Relaxed structures from a DFT study of these cases:
- an In vacancy near the interface of amorphous HfO2 on amorphous In3GaZn2O8
- an In vacancy with added H near the interface of amorphous HfO2 on amorphous In3GaZn2O8

They can include metastable forms and reference structures, such as a clean host or a free molecule. Learned potentials proposed many of the starting structures, and made any amorphous part.

A periodic cell (Ga10Hf40In29O160Zn20, charge +1), relaxed in r2SCAN:
259
Lattice="11 0 0 0 11 0 0 0 26.6804" pbc="T T T"
In 1.717 9.231 0.246
O 4.347 5.734 0.328
O 5.058 0.012 0.504
Ga 0.826 4.074 0.74
O 3.469 8.254 0.726
O 10.502 5.389 0.928
In 9.619 1.82 0.961
Zn 5.079 1.877 1.068
O 0.4 7.78 1.133
O 6.992 5.284 1.435
Zn 6.892 7.364 1.404
O 7.394 9.653 1.477
O 8.838 7.334 1.572
In 9.581 9.39 1.793
In 1.896 0.946 1.903
O 0.578 2.596 1.917
In 4.869 9.502 1.941
O 0.671 10.225 1.871
O 1.936 5.053 1.968
In 3.649 6.508 2.105
Zn 7.197 0.418 2.261
In 8.874 5.259 2.345
O 3.566 2.153 2.387
Ga 0.719 6.444 2.41
O 9.2 0.405 2.514
O 6.404 2.264 2.538
Zn 5.914 4.112 2.477
O 9.117 3.188 2.776
O 5.389 7.607 2.768
O 3.118 10.414 2.891
Zn 3.006 3.789 3.241
O 2.101 7.333 3.311
O 4.577 5.02 3.479
In 1.502 9.259 3.635
O 5.774 10.696 3.551
O 10.494 5.92 3.679
Zn 4.227 0.855 3.806
O 10.231 9.075 3.883
Zn 7.734 2.386 3.996
In 10.963 3.352 3.976
O 7.874 5.637 4.235
O 0.615 1.265 4.296
In 9.908 0.084 4.562
O 1.837 3.919 4.743
In 5.766 6.583 4.654
In 9.252 7.368 4.713
O 7.986 0.665 5.032
O 7.288 8.078 4.995
In 6.612 9.942 5.34
O 3.485 1.379 5.461
O 9.743 3.649 5.629
O 7.012 3.069 5.705
O 3.815 6.937 5.672
O 1.83 9.439 5.676
Ga 8.059 4.627 5.82
In 2.584 5.262 6.121
In 1.518 1.113 6.198
O 6.278 5.452 6.332
O 4.703 9.739 6.341
Ga 3.295 8.526 6.419
O 10.009 7.933 6.585
O 10.637 10.993 6.587
Zn 5.413 3.629 6.846
Ga 4.24 0.464 6.878
In 7.557 1.431 7.039
Zn 0.431 9.175 7.066
O 0.92 5.5 7.322
O 7.287 10.371 7.294
O 8.779 5.347 7.438
O 5.494 1.652 7.471
O 3.754 4.294 7.512
In 10.513 3.949 7.641
O 2.705 0.316 7.87
O 0.811 2.255 7.889
Ga 9.258 7.048 7.96
O 9.023 2.373 8.115
Zn 6.574 6.069 8.1
O 2.52 8.216 8.092
In 10.302 0.647 8.567
Zn 1.496 6.648 8.738
O 7.641 7.527 8.767
O 4.955 7.239 8.914
O 6.23 4.363 8.996
O 0.466 9.761 9.008
In 6.867 9.5 9.106
Zn 2.103 1.993 9.309
O 10.548 7.123 9.377
Zn 5.35 1.246 9.475
In 2.685 9.856 9.498
In 4.183 4.468 9.586
O 4.856 10.348 9.638
O 8.877 10.124 9.708
O 7.193 1.456 9.756
In 7.952 3.49 9.81
O 9.986 4.321 9.792
O 3.954 2.45 9.862
O 4.552 6.753 10.025
O 2.58 5.815 10.108
Ga 10.241 8.931 10.205
O 10.368 1.208 10.537
O 2.275 0.558 10.691
Ga 9.797 5.964 10.802
O 1.639 3.116 11.079
O 6.478 9.045 11.144
In 8.4 0.671 11.232
O 8.01 5.37 11.253
O 9.196 7.77 11.385
O 3.18 9.124 11.539
In 10.632 3.067 11.61
Ga 4.912 9.953 11.63
In 7.14 7.191 11.662
Zn 0.739 0.361 11.79
O 8.531 2.77 11.804
In 3.542 1.936 11.907
O 0.096 9.495 11.871
O 4.04 4.134 11.993
In 2.064 4.944 12.018
O 5.363 0.786 12.208
O 10.919 5.369 12.152
O 5.366 6.781 12.668
In 1.657 8.399 12.834
Zn 8.093 4.245 12.973
O 8.142 10.651 12.994
O 10.842 1.463 13.126
Ga 4.961 5.109 13.232
In 9.358 8.905 13.202
O 2.253 6.482 13.469
O 2.626 1.029 13.567
O 6.379 4.07 13.735
O 5.132 9.784 13.652
O 1.209 3.919 13.872
O 7.758 7.694 13.88
O 10.841 7.665 13.95
Zn 5.842 8.015 14.117
Hf 6.327 0.381 14.193
O 9.292 4.715 14.383
Hf 0.137 5.699 14.378
Zn 3.383 10.438 14.417
Zn 9.781 0.748 14.702
Hf 1.192 2.076 14.661
O 2.35 8.775 14.789
O 4.321 5.269 14.989
O 5.239 1.916 15.054
O 0.464 10.9 15.341
O 8.049 0.448 15.357
Hf 3.151 6.941 15.449
Zn 8.327 6.737 15.483
O 10.427 2.44 15.634
Hf 5.86 3.901 15.729
O 4.92 7.922 15.765
O 1.547 5.811 15.963
O 5.803 10.722 16.117
O 2.463 2.428 16.2
O 10.063 6.028 16.237
O 7.54 2.834 16.331
O 6.997 5.474 16.31
O 3.08 10.791 16.334
Hf 9.297 3.941 16.388
Hf 1.353 9.744 16.671
Hf 4.353 1.247 16.835
O 7.675 7.974 16.974
Hf 5.835 8.96 17.241
Hf 7.814 0.962 17.302
O 4.711 3.4 17.301
O 2.522 7.813 17.345
O 10.826 8.318 17.385
O 0.113 4.113 17.595
O 9.491 10.703 17.629
Hf 0.652 6.444 17.714
Hf 1.993 3.332 17.903
O 8.636 4.668 18.18
O 5.962 1.284 18.277
O 9.228 2.078 18.27
Hf 7.092 6.034 18.305
Hf 9.049 8.826 18.312
O 5.34 7.403 18.455
O 4.5 9.915 18.538
O 7.24 10.044 18.515
O 1.286 10.682 18.472
O 3.364 1.913 18.659
O 2.185 5.164 18.757
O 0.885 2.141 19.117
Hf 10.478 0.566 19.235
O 5.998 4.82 19.297
Hf 5.244 3.014 19.422
Hf 10.035 3.681 19.433
Hf 3.602 8.152 19.37
O 10.672 5.87 19.512
O 8.349 7.202 19.455
O 1.471 7.709 19.744
O 10.01 9.497 19.983
Hf 5.916 10.723 20.048
Hf 2.503 0.677 20.068
O 6.822 2.43 20.488
O 4.516 1.047 20.71
O 9.819 1.945 20.713
O 8.69 4.513 20.712
Hf 1.52 5.773 20.663
O 3.622 6.596 20.669
O 2.719 9.703 20.722
O 5.104 9.066 20.927
O 0.643 0.186 21.001
O 0.469 3.994 21.043
O 4.3 3.703 21.126
Hf 9.283 6.355 21.133
Hf 0.7 9.077 21.191
O 7.354 10.684 21.388
O 2.299 1.934 21.695
O 0.089 6.978 21.89
Hf 7.485 3.473 21.984
Hf 0.316 2.143 22.077
O 8.018 7.62 22.079
Hf 4.4 5.497 22.217
O 6.413 5.199 22.379
O 2.258 5.632 22.548
Hf 4.144 2.155 22.637
Hf 3.906 9.134 22.585
Hf 8.203 9.531 22.665
O 1.958 8.56 22.817
O 10.216 9.405 22.792
O 4.187 0.036 23.104
O 8.862 5.373 23.074
O 6.184 2.355 23.243
O 8.886 2.614 23.277
O 4.802 7.367 23.277
O 4.033 4.053 23.62
O 0.6 0.67 23.718
O 0.427 3.251 23.812
Hf 7.26 6.585 23.796
Hf 1.342 6.866 23.83
O 7.274 8.643 24.269
O 8.609 10.92 24.26
O 3.205 1.84 24.548
Hf 9.714 4.21 24.542
Hf 7.516 1.708 24.677
Hf 10.502 10.252 24.689
O 6.13 0.185 24.914
O 10.931 5.902 24.918
O 3.741 9.198 24.855
O 5.759 5.789 24.995
O 2.798 6.302 25.059
Hf 4.122 0.122 25.244
O 0.572 8.498 25.237
Hf 1.163 1.901 25.255
O 8.042 3.506 25.496
O 8.404 6.254 25.49
Hf 3.857 4.306 25.593
Hf 4.485 7.375 25.58
Hf 7.274 9.889 26.072
O 10.834 0.577 26.196
O 10.593 3.127 26.203
O 9.283 9.151 26.225
O 5.298 3.137 26.333
O 2.172 3.494 26.292
Zn 6.754 4.682 26.305
Hf 10.022 7.109 26.36
O 2.375 0.294 26.486
O 6.031 8.288 26.562
O 7.918 0.959 26.651

A periodic cell (Ga10Hf40In29O160Zn20, charge -3), relaxed in r2SCAN:
259
Lattice="11 0 0 0 11 0 0 0 26.6804" pbc="T T T"
O 4.339 5.738 0.325
In 1.716 9.264 0.255
O 5.043 0.025 0.506
Ga 0.839 4.098 0.742
O 3.46 8.263 0.717
In 9.607 1.859 0.944
O 10.505 5.407 0.908
Zn 5.054 1.885 1.098
O 0.385 7.805 1.122
O 7.001 5.309 1.423
Zn 6.89 7.395 1.42
O 7.4 9.67 1.467
O 8.838 7.348 1.563
In 9.596 9.396 1.781
O 0.576 2.636 1.91
In 4.853 9.516 1.944
O 0.687 10.235 1.878
In 1.86 0.979 2.024
O 1.937 5.068 1.979
In 3.654 6.51 2.11
Zn 7.222 0.432 2.292
In 8.878 5.282 2.347
O 3.565 2.177 2.437
Ga 0.723 6.469 2.397
O 9.235 0.418 2.454
O 6.445 2.294 2.481
Zn 5.933 4.129 2.469
O 9.144 3.216 2.737
O 5.375 7.62 2.749
O 3.118 10.421 2.911
Zn 3.037 3.813 3.338
O 2.103 7.367 3.266
O 4.604 5.034 3.456
O 5.767 10.727 3.511
O 10.498 5.942 3.659
In 1.503 9.268 3.673
Zn 4.218 0.845 3.861
O 10.234 9.099 3.857
Zn 7.758 2.485 3.971
In 0.004 3.4 4.003
O 0.716 1.281 4.221
O 7.874 5.636 4.231
In 9.94 0.148 4.501
In 5.762 6.596 4.684
In 9.232 7.386 4.694
O 1.854 4.015 4.803
O 7.277 8.127 4.818
O 7.997 0.727 4.894
In 6.631 9.973 5.296
O 3.501 1.367 5.505
O 9.758 3.632 5.615
O 3.812 6.942 5.613
O 7.007 3.129 5.657
O 1.84 9.388 5.697
Ga 8.056 4.67 5.867
In 1.539 1.127 6.234
In 2.601 5.305 6.297
O 4.727 9.751 6.269
O 6.312 5.536 6.385
O 10.647 0.06 6.472
O 9.951 7.953 6.532
Ga 3.339 8.514 6.458
Ga 4.266 0.432 6.948
In 7.602 1.479 6.941
Zn 5.482 3.639 6.989
Zn 0.361 9.187 6.994
O 7.418 10.417 7.153
O 5.551 1.624 7.425
O 8.869 5.365 7.382
O 1 5.543 7.536
O 3.825 4.351 7.608
In 10.545 3.995 7.704
O 2.718 0.302 7.889
O 0.851 2.292 7.875
Ga 9.155 7.101 7.936
O 9.053 2.353 8.063
O 2.743 8.143 8.133
Zn 6.342 6.075 8.23
In 10.265 0.593 8.533
O 7.517 7.612 8.585
O 6.343 4.05 8.825
O 0.465 9.828 8.818
Zn 1.478 6.772 9.038
In 7.008 9.639 9.038
Zn 2.103 1.982 9.345
O 10.392 7.043 9.299
Zn 5.444 1.407 9.459
In 2.598 9.773 9.533
O 5.016 10.449 9.494
O 9.01 10.045 9.564
In 4.293 4.598 9.714
O 7.303 1.233 9.788
In 7.985 3.322 9.846
O 9.97 4.264 9.824
O 5.299 6.438 9.818
O 3.97 2.518 9.889
Ga 10.489 8.823 10.258
O 2.608 5.764 10.422
O 10.425 1.268 10.463
O 1.351 8.173 10.58
O 2.256 0.494 10.692
Ga 9.709 5.929 10.809
O 6.663 9.11 11.133
O 1.604 2.967 11.158
O 7.907 5.251 11.219
In 6.81 7.042 11.157
In 8.633 0.448 11.259
O 9.047 7.638 11.288
Ga 5.193 10.163 11.458
In 10.577 3.022 11.635
O 3.574 9.357 11.562
In 2.994 7.447 11.716
Zn 0.735 0.267 11.824
In 3.508 1.875 11.912
O 8.503 2.664 11.866
O 10.421 9.865 11.87
O 5.397 0.884 12.224
O 4.005 4.02 12.163
In 1.975 4.715 12.173
O 10.814 5.282 12.204
O 5.044 6.83 12.599
Zn 8.083 4.241 12.947
O 7.955 10.687 13.049
O 10.816 1.438 13.149
In 9.091 8.761 13.064
Ga 4.908 5.117 13.291
O 2.251 6.457 13.458
O 2.577 0.981 13.581
O 5.138 9.857 13.749
O 6.386 4.173 13.784
O 7.56 7.584 13.873
O 1.153 3.871 13.967
Zn 5.758 8.047 14.025
Hf 6.323 0.386 14.184
O 10.329 7.548 14.195
Zn 3.239 10.27 14.241
O 9.234 4.691 14.441
Hf 0.033 5.761 14.369
Zn 9.735 0.713 14.645
Hf 1.148 2.012 14.697
O 2.231 8.735 14.934
O 5.215 1.95 15.079
O 4.317 5.277 15.06
O 8.063 0.392 15.405
Zn 8.381 6.756 15.401
Hf 3.082 6.972 15.42
O 0.453 10.98 15.426
O 10.368 2.414 15.665
Hf 5.842 3.906 15.746
O 4.878 7.946 15.753
O 1.488 5.845 15.953
O 2.448 2.406 16.229
O 5.855 10.778 16.23
O 7.038 5.433 16.348
O 3.103 10.772 16.319
O 7.504 2.795 16.382
Hf 9.262 3.909 16.404
O 10.01 5.949 16.372
Hf 1.369 9.729 16.592
Hf 4.348 1.228 16.814
O 7.666 7.952 16.987
Hf 5.831 8.937 17.211
Hf 7.792 0.907 17.307
O 4.692 3.408 17.346
O 2.555 7.725 17.439
O 10.843 8.282 17.407
O 0.111 4.052 17.643
O 9.503 10.655 17.649
Hf 0.608 6.39 17.704
Hf 1.996 3.291 17.925
O 5.952 1.275 18.332
O 9.226 2.005 18.325
O 8.607 4.582 18.258
Hf 7.098 6.003 18.299
Hf 9.058 8.787 18.296
O 5.348 7.38 18.458
O 7.248 10.012 18.541
O 1.319 10.621 18.513
O 4.506 9.857 18.603
O 3.369 1.884 18.681
O 2.177 5.129 18.784
O 0.897 2.084 19.145
Hf 10.496 0.504 19.238
O 5.995 4.817 19.333
Hf 3.555 8.091 19.271
Hf 5.239 3.001 19.414
Hf 10.023 3.614 19.446
O 10.663 5.824 19.549
O 8.361 7.164 19.461
O 1.437 7.674 19.79
Hf 2.526 0.608 20.047
O 10.008 9.451 20.005
Hf 5.96 10.723 20.06
O 6.82 2.446 20.516
O 4.536 1.035 20.734
O 9.845 1.882 20.748
Hf 1.509 5.738 20.66
O 3.621 6.596 20.663
O 2.774 9.634 20.732
O 8.735 4.47 20.785
O 0.68 0.133 21.023
O 4.284 3.696 21.13
O 0.492 3.949 21.061
Hf 9.281 6.335 21.13
O 5.249 9.13 21.078
Hf 0.712 9.042 21.191
O 7.458 10.759 21.355
O 2.318 1.894 21.687
O 0.071 6.95 21.928
Hf 7.458 3.485 22.003
Hf 0.351 2.107 22.065
O 8.02 7.62 22.079
Hf 4.389 5.497 22.193
O 6.401 5.22 22.375
Hf 4.137 2.146 22.626
O 2.258 5.626 22.552
Hf 3.926 9.138 22.575
Hf 8.199 9.54 22.633
O 1.954 8.55 22.831
O 10.205 9.396 22.805
O 4.162 0.042 23.126
O 8.833 5.381 23.113
O 6.167 2.362 23.271
O 8.86 2.618 23.295
O 4.787 7.352 23.302
O 4.032 4.058 23.615
O 0.622 0.653 23.737
O 0.42 3.225 23.81
Hf 7.241 6.609 23.797
Hf 1.336 6.866 23.819
O 7.252 8.668 24.25
O 8.599 10.927 24.248
Hf 9.721 4.191 24.527
O 3.203 1.856 24.557
Hf 7.509 1.713 24.686
Hf 10.491 10.25 24.683
O 6.118 0.191 24.917
O 10.914 5.902 24.907
O 3.736 9.206 24.869
O 5.753 5.782 25.002
O 2.785 6.301 25.064
O 0.567 8.504 25.241
Hf 4.108 0.132 25.255
Hf 1.167 1.892 25.277
O 8.056 3.512 25.52
O 8.373 6.313 25.503
Hf 3.864 4.308 25.583
Hf 4.471 7.378 25.581
Hf 7.268 9.897 26.065
O 10.815 0.581 26.194
O 10.604 3.139 26.2
O 9.274 9.16 26.211
O 5.294 3.135 26.341
O 2.169 3.516 26.28
Zn 6.758 4.693 26.305
Hf 10.016 7.117 26.347
O 2.365 0.325 26.501
O 7.917 0.965 26.635
O 6.028 8.295 26.552

A periodic cell (Ga10Hf40In29O160Zn20, charge -3), relaxed in r2SCAN:
259
Lattice="11 0 0 0 11 0 0 0 26.6804" pbc="T T T"
O 4.338 5.731 0.316
In 1.714 9.25 0.255
O 5.057 0.005 0.497
Ga 0.821 4.084 0.741
O 3.459 8.252 0.709
O 10.486 5.391 0.908
In 9.599 1.835 0.961
Zn 5.076 1.865 1.094
O 0.385 7.786 1.12
O 6.996 5.28 1.423
Zn 6.882 7.364 1.405
O 7.39 9.668 1.472
O 8.827 7.335 1.552
In 9.575 9.385 1.792
O 0.562 2.612 1.904
In 4.859 9.498 1.941
O 0.665 10.225 1.865
In 1.857 0.962 1.994
O 1.925 5.056 1.966
In 3.643 6.493 2.099
Zn 7.21 0.4 2.353
O 3.561 2.156 2.405
In 8.871 5.263 2.352
Ga 0.716 6.453 2.402
O 9.213 0.404 2.492
O 6.427 2.26 2.529
Zn 5.939 4.103 2.485
O 5.371 7.596 2.733
O 9.12 3.19 2.755
O 3.108 10.403 2.88
Zn 3.025 3.786 3.31
O 2.1 7.354 3.26
O 4.589 5.011 3.442
O 5.757 10.684 3.544
O 10.485 5.936 3.66
In 1.487 9.259 3.65
Zn 4.216 0.83 3.83
O 10.22 9.075 3.858
Zn 7.756 2.435 4.023
In 10.973 3.362 4.003
O 0.67 1.255 4.237
O 7.864 5.607 4.226
In 9.916 0.104 4.547
In 5.747 6.587 4.659
In 9.227 7.361 4.715
O 1.827 3.97 4.759
O 7.27 8.108 4.817
O 7.973 0.674 4.977
In 6.621 9.936 5.357
O 3.458 1.36 5.454
O 9.732 3.617 5.623
O 3.802 6.923 5.598
O 7.006 3.077 5.709
O 1.805 9.368 5.667
Ga 8.034 4.646 5.872
In 1.504 1.148 6.24
In 2.568 5.282 6.239
O 6.302 5.526 6.342
O 4.693 9.716 6.256
Ga 3.296 8.488 6.426
O 10.633 0.049 6.515
O 9.88 8.005 6.555
Ga 4.196 0.405 6.876
Zn 5.459 3.566 6.927
Zn 0.374 9.161 7.015
In 7.557 1.418 7.052
O 7.371 10.344 7.255
O 5.493 1.532 7.442
O 8.831 5.373 7.386
O 0.909 5.607 7.362
O 3.792 4.243 7.473
In 10.552 4.019 7.683
O 2.675 0.263 7.85
O 0.834 2.293 7.91
Ga 9.125 7.106 7.951
O 9.045 2.337 8.097
O 2.625 8.155 8.079
Zn 6.313 6.083 8.154
In 10.294 0.607 8.574
O 6.327 4.03 8.743
O 7.51 7.608 8.698
O 0.43 9.819 8.846
Zn 1.496 6.732 9
In 6.975 9.669 9.179
O 10.389 7.046 9.286
Zn 2.092 2.015 9.388
Zn 5.306 1.241 9.48
In 2.579 9.722 9.543
In 4.249 4.575 9.586
O 7.198 1.155 9.685
O 5.249 6.406 9.701
O 4.795 10.293 9.699
In 7.971 3.4 9.774
O 9.987 4.279 9.788
O 9.015 10.062 9.753
O 3.966 2.494 9.878
O 2.412 5.424 10.029
Ga 10.496 8.823 10.27
O 10.4 1.26 10.518
O 1.354 8.129 10.598
O 2.278 0.47 10.669
Ga 9.736 5.964 10.79
In 6.763 7.035 10.996
In 8.499 0.604 11.236
O 7.95 5.303 11.164
O 6.563 9.101 11.216
O 1.639 2.953 11.252
O 9.121 7.705 11.328
In 10.6 3.091 11.604
Ga 4.997 10.024 11.673
Zn 0.757 0.405 11.816
O 8.469 2.731 11.767
In 3.541 1.943 11.925
In 2.064 4.913 11.976
O 4.049 4.105 12.077
O 10.856 9.701 12.067
O 10.851 5.272 12.154
O 3.328 9.436 12.235
O 5.385 0.842 12.256
O 5.548 6.742 12.704
In 1.54 8.335 12.685
Zn 8.068 4.293 12.907
O 8.125 10.769 13.048
O 10.819 1.528 13.145
In 9.204 8.822 13.094
Ga 5.007 5.109 13.234
O 2.265 6.458 13.466
O 2.629 1.072 13.603
O 6.407 4.033 13.78
O 10.788 7.566 13.848
O 5.354 9.838 13.815
O 1.233 3.94 13.925
Zn 5.941 8.007 14.073
Zn 3.359 10.295 14.133
Hf 6.401 0.43 14.195
O 7.827 7.946 14.28
O 9.244 4.716 14.395
Hf 0.124 5.678 14.351
Zn 9.778 0.742 14.63
Hf 1.196 2.09 14.648
O 2.207 8.726 14.831
O 4.351 5.277 15.002
O 5.218 1.938 15.112
O 8.108 0.453 15.41
Hf 3.135 6.941 15.382
O 0.471 10.976 15.39
Zn 8.389 6.727 15.556
O 10.414 2.463 15.652
Hf 5.839 3.902 15.742
O 4.898 7.949 15.744
O 1.562 5.821 15.983
O 2.452 2.393 16.236
O 3.156 10.733 16.244
O 10.083 5.993 16.27
O 5.922 10.812 16.265
O 7.519 2.828 16.391
Hf 9.281 3.92 16.377
O 7.005 5.459 16.352
Hf 1.407 9.762 16.575
Hf 4.351 1.216 16.823
O 7.641 7.929 17.105
Hf 5.827 8.954 17.209
Hf 7.788 0.926 17.31
O 4.677 3.425 17.344
O 2.548 7.786 17.402
O 10.828 8.307 17.393
O 0.128 4.103 17.627
Hf 0.656 6.441 17.7
O 9.49 10.681 17.661
Hf 2.013 3.326 17.908
O 8.641 4.654 18.214
O 5.95 1.3 18.345
O 9.242 2.053 18.299
Hf 7.098 6.032 18.321
Hf 9.059 8.814 18.331
O 5.322 7.406 18.469
O 1.326 10.671 18.476
O 4.495 9.903 18.574
O 7.249 10.036 18.567
O 3.367 1.904 18.681
O 2.196 5.162 18.789
O 0.9 2.133 19.137
Hf 10.504 0.549 19.219
O 5.992 4.832 19.338
Hf 3.564 8.133 19.285
Hf 5.233 3.019 19.414
Hf 10.04 3.656 19.425
O 10.677 5.857 19.537
O 8.363 7.181 19.502
O 1.44 7.703 19.771
O 10.013 9.483 20.016
Hf 2.52 0.645 20.053
Hf 5.949 10.742 20.057
O 6.811 2.454 20.521
O 4.523 1.053 20.737
O 9.84 1.914 20.729
O 8.719 4.488 20.748
Hf 1.515 5.765 20.658
O 3.613 6.632 20.68
O 2.752 9.67 20.729
O 0.67 0.165 21.008
O 5.197 9.121 21.018
O 4.272 3.711 21.129
O 0.478 3.982 21.064
Hf 9.292 6.339 21.136
Hf 0.711 9.068 21.193
O 7.409 10.749 21.395
O 2.307 1.92 21.697
O 0.082 6.971 21.924
Hf 7.473 3.494 21.997
Hf 0.334 2.132 22.064
O 8.032 7.62 22.096
Hf 4.389 5.505 22.192
O 6.4 5.221 22.374
Hf 4.137 2.157 22.628
O 2.257 5.632 22.552
Hf 3.922 9.14 22.568
Hf 8.202 9.54 22.649
O 1.959 8.56 22.829
O 10.213 9.406 22.806
O 4.162 0.044 23.119
O 8.834 5.366 23.098
O 6.172 2.372 23.264
O 8.876 2.613 23.286
O 4.799 7.362 23.296
O 4.032 4.065 23.615
O 0.609 0.662 23.732
O 0.421 3.238 23.814
Hf 7.242 6.604 23.796
Hf 1.335 6.872 23.819
O 7.253 8.667 24.258
O 8.603 10.925 24.254
Hf 9.717 4.197 24.534
O 3.202 1.858 24.556
Hf 7.513 1.712 24.674
Hf 10.492 10.252 24.691
O 6.118 0.195 24.91
O 10.915 5.905 24.907
O 3.741 9.205 24.862
O 5.752 5.782 24.999
O 2.785 6.304 25.059
Hf 4.109 0.13 25.248
O 0.566 8.505 25.241
Hf 1.16 1.894 25.271
O 8.041 3.514 25.501
O 8.379 6.295 25.491
Hf 3.855 4.302 25.584
Hf 4.472 7.376 25.576
Hf 7.26 9.904 26.074
O 10.819 0.578 26.2
O 10.587 3.126 26.199
O 9.269 9.158 26.218
O 5.285 3.129 26.345
O 2.156 3.515 26.277
Zn 6.743 4.679 26.303
Hf 10.01 7.114 26.352
O 2.367 0.314 26.495
O 7.917 0.967 26.63
O 6.028 8.288 26.553
